Relaxed surfaces of Hf3Zr2Si4 (P41212)

Miller indices refer to the conventional cell with roughly a = 7.1 Å, c = 13.0 Å. A slab's termination, or an adsorbate's site, needn't be the most stable one. Unless it was free, the lattice is the bulk crystal's, which may come from another functional.

A (113) slab (48 Hf, 64 Si and 32 Zr atoms), relaxed in r2SCAN with the first 53 atoms held:
144
Lattice="10.0019 0 0 5.001 19.8032 0 0 0 27.8416" pbc="T T F"
Si 1.744 6.126 11.598
Si 8.258 16.029 11.597
Zr 11.75 8.946 11.778
Hf 5.745 16.93 11.853
Hf 10.736 16.948 11.889
Zr 6.734 13.692 11.954
Si 6.748 5.485 12.31
Hf 10.002 13.978 12.289
Hf 4.257 6.246 12.527
Zr 8.269 3.036 12.604
Hf 9.268 6.279 12.55
Zr 13.27 14.268 12.622
Hf 8.256 18.553 12.613
Hf 4.267 11.025 12.676
Hf 9.258 11.058 12.699
Hf 5.001 3.326 12.937
Si 11.749 11.819 12.916
Hf 5.735 0.356 13.337
Zr 1.733 3.611 13.272
Hf 0.744 0.374 13.373
Zr 6.749 8.358 13.448
Si 3.257 1.275 13.629
Si 6.745 11.178 13.628
Si 3.752 8.61 13.724
Si 9.703 8.691 13.813
Si 5.3 15.478 14.028
Si 11.251 15.554 14.123
Zr 13.254 17.528 14.078
Si 8.255 0.475 14.158
Hf 1.746 6.758 14.245
Si 8.255 13.04 14.332
Zr 8.253 15.79 14.412
Si 6.25 17.764 14.368
Si 10.3 17.84 14.462
Si 9.703 4.824 14.677
Si 3.752 4.905 14.767
Si 6.745 2.337 14.862
Si 3.257 12.24 14.861
Zr 6.749 5.157 15.042
Hf 10.746 13.142 15.117
Zr 11.735 9.904 15.218
Hf 5.735 13.159 15.153
Si 1.747 1.696 15.575
Hf 5.001 10.19 15.554
Hf 4.267 2.49 15.815
Hf 9.258 2.457 15.792
Hf 9.268 7.236 15.94
Zr 8.269 10.479 15.886
Hf 13.257 14.765 15.877
Zr 8.269 19.05 15.869
Hf 4.257 7.269 15.963
Si 6.748 8.03 16.18
Hf 5.001 19.34 16.201
Si 10.352 3.339 7.527
Si 6.17 3.466 7.54
Zr 8.249 5.307 7.725
Si 11.245 5.482 7.839
Si 8.214 7.973 7.767
Hf 11.816 14.223 7.778
Si 3.228 0.729 8.018
Si 5.36 5.673 7.988
Zr 3.252 3.508 8.055
Si 9.652 12.582 8.163
Si 6.713 9.75 8.28
Si 3.897 12.568 8.256
Si 13.185 19.681 8.267
Hf 5.728 1.007 8.532
Hf 0.731 0.944 8.582
Zr 6.753 12.59 8.623
Zr 11.699 17.417 8.934
Hf 4.888 17.725 8.981
Si 11.8 9.179 9.051
Hf 8.241 2.506 9.187
Hf 4.274 10.084 9.189
Hf 9.248 10.087 9.172
Zr 3.255 6.69 9.374
Hf 9.375 14.952 9.412
Hf 4.285 14.866 9.543
Si 6.777 15.632 9.459
Zr 8.226 18.14 9.48
Hf 10.046 7.13 9.571
Zr 6.693 7.375 10.01
Hf 5.724 4.135 10.135
Hf 10.728 4.113 10.122
Zr 11.772 12.148 10.138
Si 8.269 5.023 10.406
Si 11.778 14.936 10.375
Si 8.786 12.451 10.455
Si 4.702 12.463 10.551
Si 10.337 19.285 10.742
Si 6.175 19.314 10.829
Zr 3.255 1.523 10.87
Si 3.245 4.25 10.894
Hf 6.756 10.551 10.964
Si 6.265 1.741 11.083
Si 13.265 16.82 11.119
Si 10.27 1.788 11.17
Zr 13.26 19.542 11.202
Si 4.679 8.634 11.378
Si 8.777 8.695 11.467
Zr 11.738 19.648 16.528
Hf 5.735 16.355 16.587
Zr 1.747 4.594 16.676
Hf 10.765 16.434 16.664
Si 11.715 7.406 16.892
Si 13.264 17.317 16.901
Si 8.81 4.832 17.006
Si 4.659 4.88 17.075
Si 10.29 11.692 17.312
Zr 8.254 13.731 17.317
Si 6.257 11.732 17.41
Si 8.276 16.48 17.402
Hf 6.745 3 17.474
Si 3.257 9.231 17.56
Zr 3.25 12.029 17.599
Si 11.208 14.008 17.638
Si 5.322 14.023 17.706
Si 4.696 1.052 17.927
Si 8.753 1.113 18.013
Si 6.765 18.32 18.117
Zr 6.748 6.061 18.346
Si 8.256 8.416 18.311
Zr 1.743 1.335 18.433
Hf 5.73 9.341 18.415
Hf 10.755 9.396 18.46
Hf 10.075 6.405 18.878
Zr 3.323 6.601 18.917
Zr 13.269 15.278 18.933
Si 11.781 17.744 19.029
Hf 9.248 18.473 19.014
Hf 8.267 11.049 19.128
Hf 14.356 18.474 19.103
Hf 4.281 3.444 19.255
Hf 9.229 3.47 19.26
Si 1.778 4.333 19.445
Hf 9.954 15.565 19.498
Zr 6.68 15.749 19.51
Hf 10.7 12.64 19.818
Zr 6.737 1.005 19.865
Hf 5.8 12.648 19.877
Si 6.748 3.86 20.101
Si 3.953 0.988 20.198
Si 8.237 13.594 20.188
Si 9.541 1.026 20.267

A (210) slab (48 Hf, 64 Si and 32 Zr atoms), relaxed in r2SCAN:
144
Lattice="12.9259 0 0 0 15.8144 0 0 0 29.873" pbc="T T F"
Zr 7.168 0.581 7.92
Si 8.893 2.632 8.11
Hf 6.464 3.708 8.584
Si 4.183 5.039 8.903
Hf 7.922 13.295 9.148
Hf 9.704 0.006 9.193
Hf 11.283 2.591 9.283
Si 5.634 12.005 9.343
Zr 9.25 5.26 9.353
Si 0.758 1.459 9.452
Zr 10.189 10.569 9.594
Hf 4.859 14.516 9.553
Hf 1.758 3.952 9.69
Zr 6.072 6.806 9.82
Si 5.425 1.349 9.862
Si 8.776 8.161 9.851
Si 10.527 13.362 10.04
Si 0.79 6.51 10.11
Si 4.246 8.957 10.171
Si 11.959 4.898 10.31
Si 2.341 14.111 10.369
Si 7.281 15.474 10.451
Hf 8.001 2.203 10.679
Hf 11.279 7.476 10.771
Zr 6.933 10.091 10.778
Zr 12.393 15.332 10.929
Hf 4.874 3.614 11.14
Si 7.351 4.689 11.065
Hf 3.236 6.241 11.132
Hf 1.7 8.809 11.14
Si 12.216 9.923 11.186
Zr 3.668 11.615 11.24
Zr 2.77 0.985 11.293
Si 8.831 12.046 11.359
Si 10.465 1.409 11.454
Hf 6.44 13.205 11.768
Hf 12.895 2.629 11.852
Si 4.034 14.41 12.101
Si 2.402 3.804 12.217
Hf 8.109 6.984 12.227
Hf 9.711 9.561 12.337
Hf 11.366 12.162 12.331
Zr 9.246 14.81 12.291
Zr 10.116 4.259 12.368
Si 5.641 5.847 12.451
Si 1.017 11.053 12.487
Hf 4.847 8.351 12.685
Zr 6.024 0.475 12.787
Zr 0.401 5.693 12.865
Hf 1.601 13.609 12.871
Si 5.516 10.886 13.149
Si 0.794 0.334 13.219
Si 8.735 1.833 13.196
Si 10.665 7.035 13.283
Si 4.166 2.432 13.385
Si 2.279 7.655 13.452
Si 7.289 9.159 13.522
Si 11.959 14.385 13.611
Zr 6.878 3.755 13.859
Zr 12.524 8.98 13.948
Hf 8.052 11.701 13.882
Hf 11.267 1.104 14.001
Si 7.399 14.201 14.236
Si 12.094 3.618 14.287
Zr 3.649 5.233 14.318
Hf 4.863 13.126 14.303
Hf 1.63 2.522 14.446
Hf 3.217 15.748 14.396
Si 8.875 5.685 14.458
Zr 2.822 10.428 14.473
Si 10.532 10.916 14.596
Hf 6.475 6.892 14.884
Hf 0.012 12.085 14.989
Si 4.069 8.061 15.277
Hf 8.093 0.641 15.427
Zr 9.285 8.549 15.4
Si 2.412 13.292 15.415
Hf 9.68 3.229 15.477
Si 0.936 4.776 15.637
Hf 11.326 5.852 15.569
Zr 10.112 13.745 15.555
Si 5.631 15.359 15.586
Hf 4.804 2.058 15.872
Zr 6.061 9.998 15.925
Hf 1.589 7.277 15.991
Zr 0.415 15.222 16.014
Si 5.496 4.592 16.262
Si 0.826 9.818 16.351
Si 8.742 11.323 16.421
Si 10.629 0.731 16.488
Si 4.202 11.943 16.59
Si 2.272 1.33 16.677
Si 7.257 2.829 16.654
Si 11.979 8.091 16.724
Hf 8.064 5.369 17.002
Zr 6.864 13.284 17.008
Zr 12.487 2.688 17.086
Hf 11.31 10.626 17.188
Si 7.48 7.924 17.386
Si 12.104 13.13 17.422
Hf 4.903 6.816 17.542
Hf 3.248 9.416 17.536
Zr 3.653 14.718 17.505
Zr 2.783 4.168 17.582
Hf 1.646 11.994 17.646
Si 8.865 15.174 17.656
Si 10.497 4.567 17.772
Hf 6.432 0.534 18.021
Hf 12.903 5.772 18.105
Si 4.002 1.754 18.419
Si 2.368 6.931 18.514
Zr 9.233 2.178 18.58
Zr 10.131 7.363 18.633
Si 5.753 9.054 18.687
Hf 8.163 10.168 18.733
Hf 9.699 12.736 18.741
Hf 11.337 15.363 18.733
Si 0.888 14.289 18.808
Zr 5.93 3.645 18.944
Zr 0.47 8.886 19.095
Hf 4.816 11.501 19.102
Hf 1.538 0.96 19.194
Si 0.818 3.503 19.422
Si 8.804 4.867 19.504
Si 5.497 14.079 19.563
Si 10.709 10.021 19.702
Si 4.064 5.615 19.833
Si 7.253 12.467 19.763
Si 11.888 1.814 20.011
Si 2.313 10.817 20.022
Zr 12.535 12.171 20.053
Hf 8.221 15.026 20.183
Hf 11.322 4.461 20.32
Zr 3.726 8.409 20.279
Si 7.221 1.704 20.421
Si 12.097 6.973 20.53
Zr 2.787 13.717 20.52
Hf 4.82 0.572 20.59
Hf 3.241 3.157 20.68
Hf 1.459 5.683 20.725
Si 10.646 13.939 20.97
Hf 0.001 15.269 21.289
Si 2.43 0.531 21.763
Zr 0.705 2.581 21.953

A (112) slab (36 Hf, 48 Si and 24 Zr atoms), relaxed in r2SCAN with the first 41 atoms held:
108
Lattice="10.0019 0 0 0 16.3437 0 0 0 26.6526" pbc="T T F"
Si 8.258 7.283 11.137
Hf 0 0.059 11.242
Zr 3.268 0.409 11.51
Si 4.702 10.97 11.455
Si 8.753 11.068 11.526
Zr 1.748 11.369 11.746
Si 3.254 6.606 11.815
Si 1.744 8.57 12.133
Hf 4.267 13.586 12.211
Hf 9.258 13.623 12.227
Zr 3.252 3.895 12.286
Si 1.747 14.412 12.287
Si 6.25 4.183 12.523
Si 5.3 1.876 12.647
Si 0.299 4.277 12.6
Si 1.249 1.97 12.724
Zr 8.253 2.258 12.96
Si 6.748 8.085 12.959
Hf 4.257 8.874 13.02
Hf 9.268 8.911 13.036
Si 6.745 13.926 13.113
Si 8.255 15.891 13.432
Zr 6.749 11.127 13.5
Zr 8.269 5.744 13.736
Si 3.752 11.429 13.72
Si 9.703 11.527 13.791
Hf 5.001 6.094 14.004
Si 3.257 15.214 14.109
Hf 0.744 16.148 14.18
Hf 5.735 16.172 14.212
Zr 1.733 6.441 14.276
Hf 3.255 1.546 14.601
Hf 1.746 9.718 14.601
Zr 1.733 12.995 14.926
Hf 0.744 3.289 15.021
Hf 5.735 3.264 14.99
Si 3.257 4.223 15.092
Hf 5.001 13.342 15.197
Si 9.703 7.909 15.41
Si 3.752 8.007 15.482
Zr 8.269 13.692 15.465
Si 9.547 14.16 7.564
Si 3.96 14.254 7.631
Zr 8.143 3.42 7.951
Si 8.199 9.623 8
Zr 6.752 14.289 7.969
Si 6.694 11.451 8.182
Hf 9.359 0.308 8.314
Si 6.816 0.967 8.339
Hf 4.264 0.396 8.382
Zr 8.212 6.99 8.493
Si 1.223 7.23 8.54
Si 0.235 5.048 8.587
Si 6.168 5.145 8.635
Si 5.379 7.461 8.651
Si 1.785 11.096 9.016
Hf 9.226 11.948 9.001
Hf 4.265 11.987 9.024
Si 1.779 0.66 9.211
Zr 3.242 5.364 9.2
Zr 1.755 14.215 9.417
Si 3.199 2.627 9.614
Zr 3.249 8.682 9.832
Si 8.764 14.495 9.805
Hf 0.038 9.166 9.944
Si 4.696 14.595 9.864
Hf 5.716 2.897 10.095
Si 8.234 1.888 10.214
Hf 0.684 2.951 10.171
Zr 6.695 9.48 10.338
Hf 8.221 4.601 10.652
Hf 6.736 12.764 10.662
Hf 0.734 6.311 11.033
Zr 6.726 16.033 11.012
Hf 5.72 6.341 11.061
Si 8.267 3.54 15.74
Zr 6.766 8.292 15.712
Si 6.782 5.524 16.094
Zr 8.255 0.833 16.212
Hf 9.229 10.523 16.179
Si 6.732 11.406 16.199
Hf 4.243 10.513 16.313
Si 1.183 1.149 16.483
Si 5.314 1.202 16.556
Si 0.28 15.175 16.628
Si 6.255 15.26 16.685
Zr 3.243 15.561 16.834
Hf 9.287 5.793 16.89
Hf 4.36 5.713 16.997
Si 1.776 5.028 17.116
Si 1.703 10.884 17.165
Zr 1.725 8.11 17.337
Si 3.247 12.841 17.32
Zr 3.224 2.603 17.536
Si 4.709 8.259 17.842
Si 8.868 8.282 17.859
Hf 9.914 3.072 18.002
Zr 6.671 3.352 17.971
Hf 5.754 13.151 18.132
Hf 0.746 13.182 18.227
Si 8.266 12.179 18.291
Zr 6.755 9.916 18.45
Hf 6.8 6.683 18.544
Hf 8.243 14.915 18.514
Hf 0.664 0.288 18.898
Hf 5.747 0.236 18.95
Si 8.178 1.283 19.053
Hf 9.965 10.335 19.106
